Relaxed structures from a DFT study of interstitial H in amorphous In-Ga oxide (In:Ga = 1:2)

They can include metastable forms and reference structures, such as a clean host or a free molecule. Learned potentials proposed many of the starting structures, and made any amorphous part.

A periodic cell (Ga48In24O108), relaxed in r2SCAN:
180
Lattice="13.0232 0 0 0 13.0232 0 0 0 13.0232" pbc="T T T"
In 6.568 0.092 0.045
In 10.173 5.186 -0.001
O 2.247 10.481 0.075
O 0.439 7.272 0.179
Ga 11.273 10.646 0.436
O 0.487 2.314 0.578
O 9.282 3.33 0.585
Ga 9.245 8.088 0.573
O 9.568 9.972 0.553
O 2.949 1.013 0.703
O 8.442 6.284 0.683
O 11.98 4.48 0.801
Ga 2.692 12.177 0.831
Ga 7.458 3.433 1.011
In 3.537 4.929 0.981
O 8.943 12.528 1.024
Ga 0.442 5.721 1.239
In 2.189 8.48 1.177
O 11.101 1.305 1.281
O 6.777 1.756 1.419
O 6.888 9.467 1.529
In 5.104 10.615 1.538
O 0.904 12.776 1.515
In 5.806 7.547 1.735
Ga 8.168 10.87 1.706
Ga 11.997 2.935 1.923
Ga 1.677 1.695 2.01
O 5.245 5.503 1.965
O 2.176 6.368 1.99
O 4.159 8.791 1.972
O 6.593 12.116 2.031
O 11.511 11.036 2.182
O 2.662 3.571 2.347
O 3.524 11.672 2.432
O 9.35 8.282 2.49
O 1.394 9.705 2.684
In 10.107 12.997 2.717
O 7.66 4.083 2.784
Ga 6.834 0.722 3.013
O 0.233 2.283 3.103
O 12.975 5.325 3.05
O 10.009 5.688 3.093
In 0.294 11.582 3.122
O 10.737 2.95 3.389
O 2.779 1.153 3.456
Ga 6.122 4.948 3.5
O 6.838 6.834 3.459
Ga 8.694 6.943 3.509
O 8.983 11.07 3.455
In 10.616 9.567 3.564
Ga 3.599 2.725 3.724
Ga 9.315 4.016 3.657
O 8.511 0.923 3.804
In 1.902 5.274 3.882
Ga 11.608 6.201 3.901
O 12.035 7.973 3.855
Ga 2.681 10.134 3.954
O 5.378 0.768 4.102
Ga 3.757 12.699 4.111
O 5.145 3.521 4.184
O 11.631 12.991 4.23
O 1.862 11.802 4.508
O 4.334 10.82 4.588
O 3.704 5.915 4.718
O 12.314 10.396 4.667
In 12.075 2.093 4.855
O 2.641 3.579 5.143
Ga 0.168 8.705 5.153
O 1.975 8.996 5.248
O 9.035 4.387 5.416
O 8.627 7.127 5.351
O 1.028 6.515 5.526
O 6.329 5.21 5.591
O 4.67 8.207 5.599
O 9.918 9.593 5.586
In 8.293 10.955 5.576
O 11.202 6.035 5.741
In 6.548 7.34 5.66
Ga 11.538 11.777 5.697
O 12.944 3.877 5.826
Ga 4.441 4.593 5.811
In 8.767 0.982 5.931
O 3.658 0.183 5.987
O 6.856 9.523 5.986
Ga 5.028 9.939 5.972
O 0.612 1.363 6.095
In 5.4 1.365 6.234
In 2.93 7.292 6.205
O 7.081 12.625 6.21
O 10.603 1.892 6.402
O 7.293 2.317 6.399
Ga 1.435 2.95 6.372
O 9.879 12.189 6.449
In 1.734 12.719 6.443
Ga 7.549 4.068 6.46
Ga 12.797 5.557 6.498
Ga 9.511 6.014 6.565
O 12.423 8.473 6.885
O 12.946 11.688 6.853
O 4.704 3.234 7.009
Ga 10.606 8.858 7.095
O 4.117 5.872 7.457
O 6.62 7.471 7.801
O 8.494 4.932 7.851
O 9.771 7.409 7.885
O 4.989 10.039 7.867
O 1.902 3.403 8.047
O 2.329 8.393 7.996
O 7.927 10.871 7.954
Ga 11.152 1.79 8.131
Ga 6.811 9.341 8.083
O 5.586 0.698 8.197
Ga 6.793 12.351 8.218
O 0.001 5.866 8.277
O 10.645 10.232 8.329
In 0.393 7.947 8.626
Ga 9.613 11.807 8.561
Ga 12.78 12.052 8.631
O 1.356 12.991 8.628
Ga 5.363 6.52 8.749
O 11.228 0.017 8.78
O 8.377 0.236 8.819
In 3.771 4.054 8.766
O 12.336 3.001 8.868
Ga 3.64 9.242 8.925
Ga 0.727 4.339 9.176
O 9.873 2.573 9.3
O 12.934 10.486 9.63
Ga 8.545 4.504 9.692
O 5.392 5.061 9.829
O 4.522 7.832 9.796
O 7.442 9.095 9.787
O 2.27 5.185 9.884
In 9.019 7.721 9.895
Ga 5.15 0.807 9.956
Ga 8.476 1.604 10.026
O 5.866 11.995 10.031
O 4.47 2.591 10.07
O 7.391 3.094 10.061
Ga 11.177 10.07 10.176
Ga 1.796 0.574 10.274
O 3.093 10.364 10.268
Ga 11.303 3.412 10.402
O 7.859 6.092 10.424
O 10.993 8.245 10.382
O 9.746 11.202 10.475
O 3.537 0.113 10.727
O 0.635 7.959 10.671
O 12.849 4.487 10.908
O 10.023 4.666 10.908
O 1.717 2.256 11.054
Ga 5.791 3.652 11.103
Ga 4.495 11.328 11.137
In 1.204 10.434 11.323
O 0.826 12.544 11.434
In 1.767 6.347 11.453
Ga 7.221 9.747 11.505
Ga 4.653 8.022 11.633
O 8.847 0.921 11.741
O 5.848 1.416 11.678
O 11.513 2.135 11.753
O 5.377 9.698 11.789
Ga 12.151 7.911 11.95
O 8.225 8.26 12.014
In 3.653 1.959 12.076
Ga 0.679 3.391 12.13
Ga 9.31 12.095 12.091
Ga 7.324 6.191 12.214
O 12.284 9.768 12.213
O 7.575 11.386 12.248
O 4.325 3.86 12.426
O 3.09 7.584 12.435
O 6.949 4.325 12.491
O 11.149 12.201 12.499
O 5.765 7.016 12.676
In 12.704 0.495 12.872
Ga 10.039 1.848 12.854
O 1.609 4.809 12.947
O 4.627 11.956 12.932
O 10.792 7.199 12.969

A periodic cell (Ga48HIn24O108, charge +1), relaxed in r2SCAN:
181
Lattice="13.0232 0 0 0 13.0232 0 0 0 13.0232" pbc="T T T"
In 6.597 0.12 0.039
In 10.165 5.192 -0.001
O 2.296 10.443 0.067
O 0.426 7.217 0.156
Ga 11.262 10.623 0.446
O 9.546 9.972 0.548
O 0.481 2.276 0.614
O 9.28 3.335 0.572
Ga 9.239 8.086 0.574
O 2.946 0.994 0.74
O 8.439 6.289 0.69
O 11.976 4.451 0.785
Ga 2.672 12.161 0.827
Ga 7.46 3.438 1.005
In 3.52 4.886 1.008
O 8.943 12.521 1.028
In 2.091 8.423 1.085
Ga 0.435 5.675 1.237
O 11.092 1.296 1.276
O 6.774 1.766 1.423
In 5.114 10.64 1.438
O 6.835 9.46 1.547
O 0.908 12.724 1.56
Ga 8.161 10.869 1.715
In 5.772 7.558 1.787
Ga 11.995 2.918 1.932
Ga 1.678 1.676 2.048
O 5.191 5.536 2.014
O 2.161 6.334 1.993
O 6.581 12.12 2.022
O 4.071 8.836 2.169
O 11.509 11.018 2.192
O 2.684 3.492 2.371
O 3.49 11.592 2.439
O 9.334 8.297 2.49
O 1.423 9.632 2.643
In 10.108 12.986 2.728
O 7.654 4.087 2.778
Ga 6.828 0.726 3.012
O 12.961 5.3 3.046
O 0.232 2.286 3.127
O 10.001 5.69 3.079
In 0.342 11.445 3.097
O 10.726 2.949 3.387
O 2.736 1.06 3.52
Ga 6.122 4.939 3.505
O 6.839 6.833 3.463
Ga 8.693 6.949 3.507
O 8.975 11.062 3.456
In 10.621 9.559 3.578
Ga 3.051 9.743 3.593
Ga 3.629 2.626 3.745
Ga 9.308 4.022 3.656
O 8.5 0.915 3.805
O 12.05 7.967 3.811
In 1.873 5.212 3.891
Ga 11.597 6.202 3.881
O 5.344 0.783 4.083
Ga 3.785 12.626 4.133
O 5.137 3.516 4.187
O 11.623 12.998 4.239
O 4.341 10.802 4.559
O 3.64 5.904 4.741
O 12.353 10.37 4.675
O 1.774 11.765 4.681
In 12.06 2.104 4.858
O 2.664 3.531 5.137
Ga 0.24 8.625 5.109
O 2.061 9.096 5.127
H 1.758 10.867 5.096
O 8.628 7.148 5.349
O 9.029 4.414 5.412
O 1.001 6.653 5.489
O 4.676 8.231 5.479
O 6.315 5.218 5.579
O 9.935 9.611 5.589
In 8.301 10.966 5.581
O 13 3.987 5.736
O 11.192 6.076 5.729
In 6.553 7.349 5.657
Ga 11.571 11.778 5.689
Ga 4.432 4.584 5.802
In 8.772 0.991 5.931
O 3.684 0.134 6.007
O 6.86 9.532 5.993
Ga 5.035 9.948 5.965
O 0.561 1.445 6.168
In 5.412 1.37 6.243
In 2.956 7.328 6.189
O 7.073 12.637 6.21
O 10.596 1.934 6.404
O 7.296 2.331 6.383
Ga 1.419 3.025 6.374
O 9.894 12.203 6.446
Ga 7.546 4.083 6.457
Ga 12.796 5.637 6.478
Ga 9.505 6.039 6.568
In 1.756 12.887 6.578
O 12.463 8.499 6.872
O 12.981 11.742 6.855
O 4.708 3.241 7.016
Ga 10.641 8.87 7.086
O 4.122 5.899 7.45
O 6.604 7.488 7.792
O 4.985 10.038 7.848
O 8.48 4.956 7.852
O 9.784 7.434 7.889
O 2.339 8.439 7.95
O 7.929 10.887 7.955
Ga 11.153 1.813 8.13
O 1.907 3.415 8.053
Ga 6.816 9.355 8.077
O 5.58 0.71 8.206
Ga 6.789 12.364 8.226
O 0.031 5.893 8.255
O 10.666 10.265 8.307
Ga 9.611 11.835 8.542
In 0.42 7.963 8.621
Ga 12.752 12.055 8.632
O 1.32 13.019 8.694
O 11.219 0.042 8.784
O 8.37 0.258 8.811
O 12.326 3.052 8.847
In 3.778 4.066 8.771
Ga 5.362 6.53 8.755
Ga 3.643 9.259 8.921
Ga 0.733 4.36 9.173
O 9.877 2.587 9.309
Ga 8.526 4.528 9.697
O 12.915 10.514 9.663
O 5.384 5.075 9.841
O 4.523 7.852 9.801
O 7.419 9.105 9.791
O 2.279 5.21 9.866
In 9.003 7.73 9.897
Ga 5.144 0.826 9.964
Ga 8.478 1.619 10.026
O 5.858 11.998 10.033
O 4.455 2.605 10.088
O 7.389 3.107 10.071
Ga 11.149 10.09 10.147
Ga 1.779 0.581 10.338
O 3.085 10.374 10.261
Ga 11.298 3.453 10.386
O 7.832 6.111 10.433
O 10.967 8.281 10.405
O 9.727 11.218 10.461
O 3.534 0.126 10.735
O 0.633 7.957 10.668
O 12.858 4.518 10.905
O 10.017 4.701 10.898
O 1.699 2.263 11.091
Ga 5.785 3.656 11.114
Ga 4.478 11.347 11.13
In 1.201 10.424 11.336
In 1.736 6.304 11.461
Ga 7.202 9.755 11.507
O 0.877 12.531 11.529
Ga 4.644 8.023 11.635
O 8.867 0.927 11.739
O 5.85 1.429 11.679
O 11.553 2.188 11.759
O 5.352 9.71 11.843
Ga 12.138 7.913 11.939
O 8.197 8.263 12.024
In 3.639 1.96 12.105
Ga 9.31 12.093 12.095
Ga 0.601 3.361 12.152
Ga 7.305 6.218 12.233
O 12.345 9.738 12.297
O 7.565 11.389 12.258
O 3.081 7.561 12.434
O 4.331 3.85 12.454
O 6.935 4.348 12.502
O 11.155 12.171 12.49
O 5.744 7.047 12.726
Ga 10.059 1.868 12.837
In 12.695 0.46 12.928
O 4.613 11.996 12.921
O 1.596 4.76 12.96
O 10.789 7.202 12.972

A periodic cell (Ga48HIn24O108, charge +1), relaxed in HSE06:
181
Lattice="13.0232 0 0 0 13.0232 0 0 0 13.0232" pbc="T T T"
In 6.615 0.1 0.03
O 2.298 10.467 0.066
O 0.444 7.219 0.153
Ga 11.276 10.603 0.457
O 0.473 2.28 0.586
O 9.279 3.337 0.553
Ga 9.261 8.063 0.573
O 9.564 9.947 0.55
O 2.929 0.985 0.724
O 8.475 6.268 0.672
O 11.973 4.467 0.816
Ga 2.666 12.162 0.846
Ga 7.469 3.435 1.002
In 3.528 4.874 1.006
O 8.964 12.49 1.032
In 2.088 8.439 1.074
Ga 0.44 5.683 1.234
O 11.078 1.292 1.283
O 6.805 1.75 1.411
In 5.12 10.658 1.458
O 6.82 9.465 1.559
O 0.897 12.728 1.565
Ga 8.173 10.848 1.715
In 5.752 7.57 1.8
Ga 11.982 2.917 1.921
Ga 1.666 1.669 2.036
O 5.172 5.554 2.024
O 2.175 6.345 1.978
O 6.599 12.119 2.006
O 4.068 8.857 2.169
O 11.509 11.002 2.205
O 2.657 3.508 2.349
O 3.505 11.609 2.449
O 9.337 8.293 2.496
O 1.434 9.654 2.627
In 10.109 12.966 2.728
O 7.648 4.086 2.779
Ga 6.842 0.715 3.002
O 0.219 2.28 3.105
O 12.977 5.353 3.055
O 9.991 5.712 3.109
In 0.335 11.44 3.096
O 10.728 2.973 3.384
O 2.764 1.083 3.498
Ga 6.113 4.939 3.5
O 6.829 6.835 3.462
Ga 8.68 6.965 3.524
O 8.971 11.048 3.462
In 10.614 9.561 3.591
Ga 3.042 9.762 3.595
Ga 3.569 2.683 3.747
Ga 9.308 4.04 3.658
O 8.513 0.898 3.794
O 12.048 7.987 3.833
In 1.885 5.285 3.879
Ga 11.594 6.224 3.885
O 5.389 0.749 4.104
Ga 3.807 12.649 4.133
O 5.102 3.527 4.177
O 11.616 13.008 4.231
O 4.315 10.807 4.583
O 3.648 5.924 4.746
O 12.337 10.385 4.691
O 1.757 11.766 4.675
In 12.053 2.108 4.843
O 2.612 3.591 5.121
Ga 0.226 8.643 5.131
O 2.046 9.085 5.115
H 1.743 10.877 5.092
O 9.033 4.413 5.415
O 8.595 7.129 5.365
O 1.005 6.64 5.513
O 4.676 8.232 5.497
O 6.31 5.208 5.581
O 9.909 9.566 5.586
In 8.308 10.947 5.591
O 11.184 6.096 5.733
In 6.537 7.341 5.67
Ga 11.584 11.812 5.691
O 12.941 3.961 5.771
Ga 4.425 4.595 5.804
In 8.763 0.981 5.908
O 3.671 0.16 5.994
O 6.853 9.534 6.002
Ga 5.034 9.947 5.971
O 0.583 1.451 6.117
In 5.407 1.378 6.24
In 2.955 7.336 6.188
O 7.104 12.626 6.213
O 10.585 1.908 6.386
O 7.291 2.33 6.361
Ga 1.398 3.043 6.368
O 9.895 12.19 6.429
Ga 7.555 4.08 6.451
Ga 12.78 5.624 6.471
Ga 9.501 6.04 6.577
In 1.755 12.902 6.568
O 12.466 8.5 6.892
O 12.989 11.768 6.86
O 4.663 3.233 6.997
Ga 10.639 8.863 7.086
O 4.104 5.891 7.448
O 6.578 7.49 7.797
O 8.486 4.942 7.854
O 9.791 7.43 7.904
O 4.977 10.027 7.853
O 1.898 3.42 8.046
O 2.344 8.43 7.954
O 7.924 10.883 7.961
Ga 11.128 1.821 8.117
Ga 6.809 9.354 8.087
O 5.578 0.698 8.19
O 0.019 5.864 8.247
Ga 6.801 12.369 8.216
O 10.665 10.272 8.284
Ga 9.611 11.845 8.527
In 0.445 7.903 8.601
Ga 12.759 12.083 8.635
O 1.327 0.016 8.689
Ga 5.331 6.531 8.749
O 11.214 0.049 8.753
O 8.369 0.26 8.815
In 3.767 4.052 8.773
O 12.318 3.023 8.852
Ga 3.635 9.262 8.933
Ga 0.721 4.344 9.175
O 9.865 2.584 9.309
Ga 8.552 4.51 9.702
O 12.898 10.567 9.7
O 5.371 5.076 9.83
O 4.508 7.849 9.806
O 7.445 9.097 9.79
O 2.263 5.202 9.874
In 9.006 7.72 9.907
Ga 5.15 0.818 9.951
Ga 8.478 1.611 10.038
O 5.854 12 10.019
O 4.487 2.604 10.08
O 7.403 3.106 10.098
Ga 11.136 10.105 10.107
Ga 1.801 0.592 10.332
O 3.076 10.378 10.271
Ga 11.312 3.4 10.407
O 10.931 8.328 10.449
O 9.741 11.247 10.443
O 7.871 6.093 10.453
O 0.588 7.9 10.638
O 3.546 0.121 10.728
O 12.869 4.449 10.914
O 10.046 4.672 10.898
O 1.77 2.266 11.086
Ga 5.783 3.675 11.108
Ga 4.488 11.345 11.129
In 1.192 10.485 11.352
In 1.75 6.323 11.457
Ga 7.213 9.742 11.508
O 0.874 12.573 11.527
Ga 4.652 8.027 11.638
O 5.844 1.396 11.682
O 8.845 0.906 11.75
O 11.507 2.116 11.753
O 5.365 9.707 11.808
Ga 12.147 7.929 11.942
O 8.19 8.249 12.039
In 3.691 1.925 12.114
Ga 0.701 3.361 12.142
Ga 9.324 12.08 12.091
Ga 7.312 6.221 12.244
O 7.584 11.374 12.253
O 3.075 7.593 12.418
O 12.416 9.724 12.365
O 4.329 3.828 12.46
O 6.914 4.356 12.516
O 11.164 12.146 12.502
O 5.75 7.058 12.739
Ga 10.035 1.849 12.849
In 12.675 0.471 12.921
O 4.634 11.981 12.923
O 1.615 4.785 12.952
In 10.187 5.181 12.995
O 10.808 7.189 12.963

A periodic cell (Ga48In24O108), relaxed in HSE06:
180
Lattice="13.0232 0 0 0 13.0232 0 0 0 13.0232" pbc="T T T"
In 6.571 0.073 0.038
O 2.241 10.504 0.082
O 0.453 7.281 0.185
Ga 11.281 10.629 0.445
O 0.48 2.316 0.562
O 9.283 3.335 0.561
Ga 9.264 8.071 0.569
O 9.581 9.952 0.552
O 2.932 1.01 0.688
O 8.475 6.267 0.661
O 11.978 4.495 0.825
Ga 2.694 12.182 0.85
Ga 7.468 3.426 1.005
In 3.54 4.912 0.985
O 8.963 12.495 1.031
Ga 0.449 5.733 1.238
In 2.195 8.487 1.171
O 11.087 1.307 1.286
O 6.802 1.742 1.407
O 6.879 9.473 1.54
In 5.107 10.623 1.539
O 0.896 12.781 1.524
In 5.8 7.553 1.735
Ga 8.176 10.853 1.71
Ga 11.987 2.936 1.915
O 4.169 8.797 1.924
Ga 1.667 1.688 2.005
O 5.229 5.519 1.969
O 2.19 6.369 1.98
O 6.602 12.115 2.014
O 11.514 11.016 2.192
O 2.644 3.581 2.337
O 3.549 11.692 2.438
O 9.354 8.28 2.493
O 1.422 9.716 2.685
In 10.106 12.98 2.715
O 7.659 4.083 2.779
Ga 6.84 0.711 3.002
O 0.224 2.287 3.088
O 12.986 5.377 3.056
O 10.002 5.711 3.122
In 0.293 11.567 3.112
O 2.796 1.166 3.437
O 10.739 2.974 3.387
Ga 6.119 4.949 3.489
O 6.832 6.834 3.454
Ga 8.684 6.961 3.524
O 8.979 11.056 3.462
In 10.605 9.572 3.577
Ga 3.565 2.755 3.724
Ga 9.316 4.036 3.657
O 8.516 0.903 3.792
In 1.907 5.312 3.877
Ga 11.606 6.224 3.908
O 12.027 7.994 3.885
Ga 2.655 10.146 3.997
O 5.404 0.75 4.114
Ga 3.769 12.713 4.106
O 5.121 3.535 4.17
O 11.624 13.003 4.218
O 1.841 11.814 4.506
O 4.301 10.818 4.62
O 3.7 5.921 4.726
O 12.295 10.414 4.681
In 12.069 2.097 4.84
O 2.612 3.604 5.13
Ga 0.14 8.738 5.183
O 1.947 8.988 5.263
O 9.037 4.391 5.416
O 8.598 7.112 5.365
O 6.325 5.204 5.59
O 1.042 6.487 5.552
O 4.666 8.2 5.605
O 9.895 9.557 5.588
In 8.298 10.938 5.59
O 11.198 6.046 5.747
In 6.535 7.332 5.673
Ga 11.549 11.815 5.697
O 12.912 3.858 5.839
Ga 4.439 4.595 5.806
In 8.758 0.973 5.908
O 3.649 0.202 5.973
O 6.846 9.523 5.994
Ga 5.025 9.928 5.98
O 0.618 1.375 6.064
In 5.396 1.369 6.233
In 2.928 7.289 6.208
O 7.106 12.616 6.212
O 10.594 1.871 6.385
O 7.291 2.316 6.372
Ga 1.422 2.964 6.364
O 9.879 12.18 6.432
In 1.733 12.745 6.432
Ga 7.556 4.065 6.452
Ga 12.787 5.54 6.489
Ga 9.507 6.018 6.572
O 12.42 8.474 6.912
O 12.957 11.715 6.851
O 4.677 3.228 6.993
Ga 10.599 8.857 7.103
O 4.107 5.863 7.457
O 6.597 7.475 7.806
O 8.498 4.92 7.851
O 9.771 7.408 7.899
O 4.977 10.021 7.872
O 1.9 3.402 8.04
O 2.332 8.375 8.004
O 7.921 10.869 7.959
Ga 11.134 1.794 8.116
Ga 6.802 9.341 8.095
O 5.59 0.694 8.184
Ga 6.805 12.359 8.211
O 13.017 5.834 8.267
O 10.649 10.245 8.316
In 0.415 7.881 8.608
Ga 9.614 11.815 8.557
Ga 12.786 12.072 8.628
O 1.358 13.01 8.626
Ga 5.339 6.521 8.747
O 11.227 0.023 8.752
O 8.377 0.236 8.828
In 3.768 4.042 8.764
O 12.331 2.98 8.865
Ga 3.63 9.24 8.941
Ga 0.725 4.322 9.177
O 9.868 2.569 9.299
Ga 8.563 4.493 9.694
O 12.925 10.535 9.665
O 5.386 5.06 9.818
O 4.513 7.83 9.804
O 7.463 9.095 9.788
Ga 5.151 0.802 9.944
O 2.264 5.176 9.887
In 9.019 7.718 9.906
Ga 8.481 1.599 10.037
O 5.856 11.997 10.015
O 4.494 2.593 10.066
O 7.406 3.094 10.086
Ga 11.173 10.084 10.15
Ga 1.808 0.591 10.269
O 3.082 10.365 10.28
Ga 11.316 3.377 10.409
O 7.892 6.079 10.439
O 10.956 8.288 10.419
O 9.766 11.229 10.466
O 0.584 7.884 10.642
O 3.541 0.114 10.716
O 12.86 4.436 10.908
O 10.047 4.645 10.903
O 1.768 2.265 11.051
Ga 5.788 3.667 11.098
Ga 4.5 11.328 11.132
In 1.197 10.501 11.343
In 1.778 6.353 11.448
O 0.828 12.588 11.438
Ga 7.229 9.739 11.508
Ga 4.657 8.026 11.639
O 8.844 0.909 11.749
O 5.84 1.386 11.679
O 11.491 2.096 11.751
O 5.386 9.697 11.762
Ga 12.161 7.922 11.951
O 8.218 8.252 12.026
In 3.688 1.934 12.08
Ga 0.74 3.388 12.125
Ga 9.323 12.088 12.093
Ga 7.33 6.19 12.22
O 7.588 11.382 12.238
O 12.338 9.761 12.255
O 4.321 3.842 12.434
O 3.078 7.609 12.412
O 6.93 4.33 12.502
O 11.16 12.185 12.518
O 5.774 7.024 12.681
In 12.692 0.501 12.878
Ga 10.03 1.84 12.857
O 1.617 4.826 12.94
O 4.638 11.945 12.929
In 10.194 5.179 12.996
O 10.809 7.188 12.959

A periodic cell (Ga48HIn24O108, charge -1), relaxed in r2SCAN:
181
Lattice="13.0232 0 0 0 13.0232 0 0 0 13.0232" pbc="T T T"
O 2.405 10.497 0.028
In 10.195 5.204 0.05
O 0.472 7.176 0.149
O 9.623 9.951 0.546
Ga 11.339 10.596 0.458
O 9.313 3.355 0.616
Ga 9.273 8.092 0.575
O 2.982 1.066 0.663
O 0.511 2.272 0.661
O 8.445 6.307 0.701
O 12.033 4.406 0.773
Ga 2.735 12.221 0.79
Ga 7.469 3.461 0.98
In 3.561 4.926 1.023
O 9.017 12.486 1.034
In 2.228 8.459 1.108
Ga 0.51 5.671 1.249
O 11.128 1.292 1.309
O 6.786 1.759 1.312
In 5.12 10.605 1.449
O 6.919 9.462 1.504
O 0.967 12.751 1.56
In 5.858 7.541 1.696
Ga 8.19 10.869 1.691
O 4.194 8.77 1.931
Ga 1.722 1.688 2.039
Ga 12.044 2.908 2.022
O 5.304 5.506 1.954
O 2.207 6.33 2
O 6.622 12.12 1.97
O 11.544 11.047 2.2
O 2.738 3.547 2.412
O 3.588 11.69 2.367
O 9.401 8.269 2.494
O 1.441 9.681 2.605
In 10.125 12.965 2.741
O 7.688 4.06 2.764
Ga 6.833 0.73 2.935
O 13.008 5.227 3.041
O 10.063 5.637 3.062
O 0.272 2.212 3.174
In 0.35 11.554 3.155
O 2.812 1.114 3.418
O 10.786 2.897 3.463
Ga 6.172 4.962 3.502
O 6.906 6.827 3.453
Ga 8.762 6.907 3.492
In 10.663 9.553 3.548
O 8.991 11.038 3.458
Ga 9.347 3.962 3.642
Ga 3.735 2.617 3.741
O 8.5 0.924 3.76
In 1.944 5.122 3.903
Ga 11.659 6.123 3.911
O 12.029 7.905 3.892
Ga 2.732 10.06 3.89
O 5.367 0.834 4.005
Ga 3.753 12.662 4.099
O 5.228 3.527 4.195
O 11.582 12.898 4.291
O 4.386 10.775 4.51
O 1.942 11.709 4.496
O 12.407 10.338 4.64
O 3.738 5.847 4.683
In 12.165 1.91 4.954
Ga 0.191 8.663 5.148
O 2.006 8.865 5.134
O 2.768 3.454 5.193
O 8.759 7.181 5.334
O 9.008 4.422 5.366
O 1.072 6.356 5.529
O 6.365 5.244 5.603
O 4.727 8.164 5.573
O 10.091 9.782 5.622
In 8.283 10.992 5.58
O 11.281 5.858 5.738
In 6.642 7.355 5.657
Ga 11.447 11.61 5.736
Ga 4.489 4.562 5.809
O 3.682 0.253 5.912
In 8.767 1.003 5.892
O 0.067 3.648 5.856
O 6.908 9.51 5.913
Ga 5.069 9.911 5.909
O 0.802 1.095 6.042
In 2.971 7.234 6.14
In 5.424 1.353 6.213
O 7.035 12.654 6.192
O 10.587 1.925 6.44
O 7.31 2.332 6.376
Ga 1.591 2.678 6.393
Ga 7.566 4.082 6.467
Ga 12.879 5.328 6.473
Ga 9.586 5.994 6.539
O 9.81 12.242 6.484
In 1.884 12.369 6.593
O 12.461 8.424 6.888
O 12.827 11.62 6.904
O 4.819 3.26 7.058
Ga 10.663 8.87 7.11
O 4.117 5.855 7.437
H 2.617 10.932 7.485
O 8.573 4.939 7.822
O 6.642 7.49 7.803
O 5.032 10.056 7.783
O 9.839 7.405 7.87
O 7.879 10.889 7.936
O 2.35 8.268 7.953
O 1.957 3.231 8.088
Ga 6.784 9.356 8.118
O 5.521 0.715 8.191
Ga 10.964 1.81 8.22
O 0.028 5.685 8.242
Ga 6.726 12.359 8.215
O 10.569 10.244 8.329
In 0.464 7.715 8.561
Ga 9.524 11.861 8.596
Ga 12.685 12.129 8.633
O 1.194 0.1 8.698
Ga 5.281 6.622 8.722
Ga 3.515 9.445 8.746
O 11.104 0.043 8.827
In 3.797 4.044 8.758
O 8.266 0.263 8.895
O 12.248 2.982 8.889
Ga 0.756 4.175 9.209
O 9.733 2.596 9.438
Ga 8.597 4.505 9.673
O 4.506 8.013 9.699
O 7.455 9.116 9.806
O 12.844 10.645 9.765
O 2.273 5.113 9.863
O 5.267 5.212 9.888
In 9.021 7.731 9.862
O 5.734 11.89 9.932
Ga 5.13 0.796 9.954
O 7.304 3.255 9.991
Ga 11.117 10.11 10.126
Ga 8.15 1.593 10.208
O 4.522 2.634 10.197
Ga 1.728 0.616 10.312
O 3.039 10.396 10.256
Ga 11.252 3.472 10.4
O 7.869 6.112 10.382
O 10.924 8.332 10.493
O 9.696 11.221 10.483
O 0.56 7.841 10.607
O 3.514 0.253 10.767
O 12.828 4.561 10.892
O 10.026 4.745 10.948
O 1.526 2.337 11.032
Ga 5.797 3.829 11.08
Ga 4.465 11.283 11.132
O 6.457 1.196 11.246
In 1.709 6.249 11.444
In 1.197 10.489 11.364
Ga 4.622 8.021 11.546
Ga 7.213 9.744 11.526
O 0.962 12.587 11.614
O 9.038 0.936 11.774
O 11.63 2.282 11.824
O 5.363 9.69 11.852
In 3.395 2.159 12.015
Ga 12.174 7.896 11.953
O 8.21 8.243 12.034
Ga 9.368 12.108 12.116
Ga 0.395 3.396 12.225
Ga 7.364 6.273 12.183
O 7.617 11.371 12.26
O 3.065 7.543 12.356
O 12.495 9.675 12.424
O 4.432 3.829 12.525
O 7.003 4.38 12.469
O 11.236 12.125 12.471
O 5.748 7.019 12.618
Ga 10.121 1.906 12.879
O 4.69 12.028 12.866
In 6.586 0.089 12.986
In 12.727 0.446 12.988
O 1.624 4.703 12.958
O 10.828 7.194 13.011
